Relaxed structures: Cmc21 Si2N2O(110) on P-43m Cu3VS4(110)

3 cells of Si2N2O(110) on 2 of Cu3VS4(110), with [1-10] along [001]; the film is strained by +3.9% and +2.4% in the plane and −1.8% along its normal. The learned potential PET-MAD placed the film on the substrate, for up to three pairs of terminations. DFT then relaxed up to 6 Å on each side of the interface, with the rest of the substrate held and the rest of the film rigid, and the same atoms of each slab alone.

The interface (36 Cu, 48 N, 24 O, 48 S, 48 Si and 12 V atoms), relaxed in r2SCAN+rVV10:
216
Lattice="5.3421 0 0 0 15.1098 0 0 0 56" pbc="T T F"
S 3.956 0.12 7.502
S 3.956 7.675 7.502
Cu 2.902 1.986 7.864
Cu 2.902 9.541 7.864
Cu 0 0.023 9.313
S 1.426 5.793 9.274
V 2.669 7.538 9.308
Cu 0 7.578 9.313
S 1.426 13.347 9.274
V 2.669 15.093 9.308
S 1.362 1.861 9.396
S 1.362 9.416 9.396
S 3.94 7.523 11.114
S 3.94 15.078 11.114
Cu 2.695 1.869 11.24
Cu 2.628 5.657 11.202
Cu 2.695 9.424 11.24
Cu 2.628 13.212 11.202
S 3.943 3.78 11.318
S 3.943 11.335 11.318
S 1.397 1.975 13.117
Cu 0 3.778 13.117
V 2.671 3.778 13.117
S 1.397 5.58 13.117
S 1.397 9.53 13.117
Cu 0 11.332 13.117
V 2.671 11.332 13.117
S 1.397 13.134 13.117
S 3.945 3.778 14.919
S 3.945 11.332 14.919
Cu 2.671 1.889 15.006
Cu 2.671 5.666 15.006
Cu 2.671 9.444 15.006
Cu 2.671 13.221 15.006
S 3.945 0 15.092
S 3.945 7.555 15.092
Cu 0 0 16.895
V 2.671 0 16.895
S 1.397 1.802 16.895
S 1.397 5.753 16.895
Cu 0 7.555 16.895
V 2.671 7.555 16.895
S 1.397 9.357 16.895
S 1.397 13.308 16.895
S 3.945 0 18.697
S 3.945 7.555 18.697
Cu 2.671 1.889 18.783
Cu 2.671 5.666 18.783
Cu 2.671 9.444 18.783
Cu 2.671 13.221 18.783
S 3.945 3.778 18.87
S 3.945 11.332 18.87
S 1.397 1.975 20.672
Cu 0 3.778 20.672
V 2.671 3.778 20.672
S 1.397 5.58 20.672
S 1.397 9.53 20.672
Cu 0 11.332 20.672
V 2.671 11.332 20.672
S 1.397 13.134 20.672
S 3.945 3.778 22.474
S 3.945 11.332 22.474
S 3.945 0 22.647
Cu 2.671 1.889 22.561
Cu 2.671 5.666 22.561
S 3.945 7.555 22.647
Cu 2.671 9.444 22.561
Cu 2.671 13.221 22.561
V 2.657 0.013 24.407
S 1.355 1.811 24.351
S 1.396 13.31 24.437
Cu 0.002 15.098 24.417
S 1.417 5.762 24.528
V 2.676 7.567 24.495
Cu 5.334 7.556 24.49
S 1.404 9.362 24.481
Cu 2.706 1.973 26.117
S 3.958 0.063 26.187
S 3.913 7.592 26.319
Cu 2.693 13.301 26.298
Cu 2.64 9.525 26.424
S 3.946 11.429 26.443
S 3.922 3.816 26.504
Cu 2.623 5.688 26.532
S 1.334 1.784 27.863
Cu 0.041 11.577 28.193
S 1.425 13.406 28.183
V 2.636 3.411 28.266
Cu 5.305 3.495 28.295
S 1.445 9.796 28.347
V 2.681 11.564 28.263
S 1.381 5.292 28.494
S 3.983 2.243 29.691
Cu 2.682 13.798 29.905
S 4.008 11.664 29.98
Cu 2.467 5.025 30.299
N 3.427 14.404 31.595
N 3.5 4.495 31.743
Si 3.902 2.863 31.771
N 3.586 9.438 31.82
Si 3.93 12.837 31.901
Si 3.968 7.946 32.235
O 0.069 2.543 32.295
O 0.13 7.39 32.294
O 0.125 12.577 32.324
N 2.73 1.926 32.679
N 2.763 11.974 32.833
N 2.761 6.937 32.855
Si 3.005 0.2 32.976
Si 2.997 10.27 33.142
Si 3.015 5.218 33.178
Si 1.316 2.726 33.34
Si 1.32 7.766 33.403
Si 1.349 12.814 33.391
N 1.547 4.438 33.71
N 1.499 9.474 33.69
N 1.586 14.521 33.68
O 4.255 0.064 34.053
O 4.208 5.083 34.278
O 4.148 10.158 34.333
Si 0.411 0.217 34.69
N 0.844 1.913 34.805
Si 0.414 5.241 34.761
N 0.821 6.949 34.839
Si 0.376 10.304 34.757
N 0.835 11.99 34.832
N 0.467 14.512 36.237
Si 0.907 2.725 36.34
N 0.506 4.425 36.275
N 0.502 9.469 36.271
Si 0.901 12.818 36.348
Si 0.903 7.781 36.362
O 2.428 2.552 36.9
O 2.428 7.589 36.9
O 2.428 12.625 36.9
N 5.101 1.926 37.391
N 5.101 6.963 37.391
N 5.101 11.999 37.391
Si 0.014 0.218 37.715
Si 0.014 5.255 37.715
Si 0.014 10.291 37.715
Si 3.662 2.739 37.952
Si 3.662 7.776 37.952
Si 3.662 12.812 37.952
N 3.919 4.446 38.278
N 3.919 9.482 38.278
N 3.919 14.519 38.278
O 1.245 0.032 38.774
O 1.245 5.069 38.774
O 1.245 10.105 38.774
Si 2.775 0.219 39.32
Si 2.775 5.256 39.32
Si 2.775 10.293 39.32
N 3.19 1.916 39.408
N 3.19 6.952 39.408
N 3.19 11.989 39.408
N 2.878 4.434 40.842
N 2.878 9.471 40.842
N 2.878 14.507 40.842
Si 3.286 2.735 40.93
Si 3.286 7.772 40.93
Si 3.286 12.808 40.93
O 4.813 2.552 41.482
O 4.813 7.589 41.482
O 4.813 12.625 41.482
N 2.144 1.926 41.973
N 2.144 6.963 41.973
N 2.144 11.999 41.973
Si 2.399 0.218 42.297
Si 2.399 5.255 42.297
Si 2.399 10.291 42.297
Si 0.706 2.739 42.534
Si 0.706 7.776 42.534
Si 0.706 12.812 42.534
N 0.962 4.446 42.86
N 0.962 9.482 42.86
N 0.962 14.519 42.86
O 3.63 0.032 43.356
O 3.63 5.069 43.356
O 3.63 10.105 43.356
Si 5.157 0.223 43.898
Si 5.157 5.259 43.898
Si 5.157 10.296 43.898
N 0.22 1.916 43.984
N 0.22 6.952 43.984
N 0.22 11.989 43.984
N 5.247 4.438 45.422
N 5.247 9.474 45.422
N 5.247 14.511 45.422
Si 0.34 2.739 45.504
Si 0.34 7.775 45.504
Si 0.34 12.812 45.504
O 1.9 2.604 45.968
O 1.9 7.641 45.968
O 1.9 12.677 45.968
N 4.551 1.922 46.566
N 4.551 6.959 46.566
N 4.551 11.995 46.566
Si 4.755 0.209 46.873
Si 4.755 5.246 46.873
Si 4.755 10.282 46.873
Si 3.064 2.701 47.152
Si 3.064 7.738 47.152
Si 3.064 12.775 47.152
N 3.318 4.424 47.434
N 3.318 9.461 47.434
N 3.318 14.497 47.434
O 0.62 4.899 47.962
O 0.62 9.936 47.962
O 0.62 14.972 47.962
Si 2.125 0.405 48.058
Si 2.125 5.441 48.058
Si 2.125 10.478 48.058
N 2.505 1.898 48.498
N 2.505 6.935 48.498
N 2.505 11.971 48.498

The strained slab of Cmc21 Si2N2O(110) alone (48 N, 24 O and 48 Si atoms), relaxed in r2SCAN+rVV10:
120
Lattice="5.3421 0 0 0 15.1098 0 0 0 30.24" pbc="T T F"
N 3.559 4.413 6.747
N 3.559 9.449 6.747
N 3.559 14.486 6.748
Si 3.931 2.914 7.17
Si 3.93 7.95 7.17
Si 3.93 12.987 7.17
O 0.093 2.374 7.282
O 0.093 7.411 7.283
O 0.093 12.448 7.283
N 2.733 1.9 7.797
N 2.733 6.937 7.797
N 2.733 11.973 7.797
Si 2.992 0.176 8.09
Si 2.992 5.212 8.089
Si 2.992 10.249 8.089
Si 1.301 2.722 8.37
Si 1.301 7.758 8.37
Si 1.301 12.795 8.37
N 1.498 4.435 8.669
N 1.498 9.471 8.669
N 1.498 14.508 8.669
O 4.147 0.092 9.281
O 4.147 5.128 9.281
O 4.147 10.165 9.281
Si 0.369 0.214 9.737
Si 0.369 5.251 9.737
Si 0.368 10.287 9.737
N 0.813 1.913 9.82
N 0.813 6.95 9.82
N 0.813 11.986 9.821
Si 0.895 2.735 11.348
N 0.488 4.428 11.259
Si 0.895 7.771 11.348
N 0.488 9.465 11.259
Si 0.895 12.808 11.348
N 0.488 14.502 11.258
O 2.419 2.547 11.896
O 2.419 7.584 11.896
O 2.419 12.621 11.896
N 5.092 1.921 12.387
N 5.092 6.958 12.387
N 5.092 11.995 12.387
Si 0.005 0.213 12.711
Si 0.005 5.25 12.711
Si 0.005 10.287 12.711
Si 3.654 2.734 12.948
Si 3.654 7.771 12.948
Si 3.654 12.807 12.948
N 3.91 4.441 13.274
N 3.91 9.478 13.274
N 3.91 14.514 13.274
O 1.236 0.027 13.77
O 1.236 5.064 13.77
O 1.236 10.101 13.77
Si 2.767 0.215 14.316
Si 2.767 5.251 14.316
Si 2.767 10.288 14.316
N 3.182 1.911 14.404
N 3.182 6.948 14.404
N 3.182 11.984 14.404
N 2.869 4.429 15.838
N 2.869 9.466 15.838
N 2.869 14.503 15.838
Si 3.278 2.731 15.926
Si 3.278 7.767 15.926
Si 3.278 12.804 15.926
O 4.805 2.547 16.478
O 4.805 7.584 16.478
O 4.805 12.621 16.478
N 2.135 1.921 16.969
N 2.135 6.958 16.969
N 2.135 11.995 16.969
Si 2.391 0.213 17.293
Si 2.391 5.25 17.293
Si 2.391 10.287 17.293
Si 0.697 2.734 17.53
Si 0.697 7.771 17.53
Si 0.697 12.807 17.53
N 0.953 4.441 17.856
N 0.953 9.478 17.856
N 0.953 14.514 17.856
O 3.622 0.027 18.352
O 3.622 5.064 18.352
O 3.622 10.101 18.352
Si 5.149 0.218 18.894
Si 5.149 5.254 18.894
Si 5.149 10.291 18.894
N 0.212 1.911 18.98
N 0.212 6.947 18.98
N 0.212 11.984 18.98
N 5.239 4.433 20.418
N 5.239 9.47 20.418
N 5.239 14.506 20.418
Si 0.332 2.734 20.5
Si 0.332 7.771 20.5
Si 0.332 12.807 20.5
O 1.891 2.599 20.964
O 1.891 7.636 20.964
O 1.891 12.672 20.964
N 4.542 1.917 21.562
N 4.542 6.954 21.562
N 4.542 11.991 21.562
Si 4.746 0.204 21.869
Si 4.746 5.241 21.869
Si 4.746 10.277 21.869
Si 3.056 2.697 22.148
Si 3.056 7.733 22.148
Si 3.056 12.77 22.148
N 3.309 4.419 22.43
N 3.309 9.456 22.43
N 3.309 14.493 22.43
O 0.612 4.894 22.958
O 0.612 9.931 22.958
O 0.612 14.967 22.958
Si 2.117 0.4 23.054
Si 2.117 5.437 23.054
Si 2.117 10.473 23.054
N 2.497 1.893 23.494
N 2.497 6.93 23.494
N 2.497 11.967 23.494
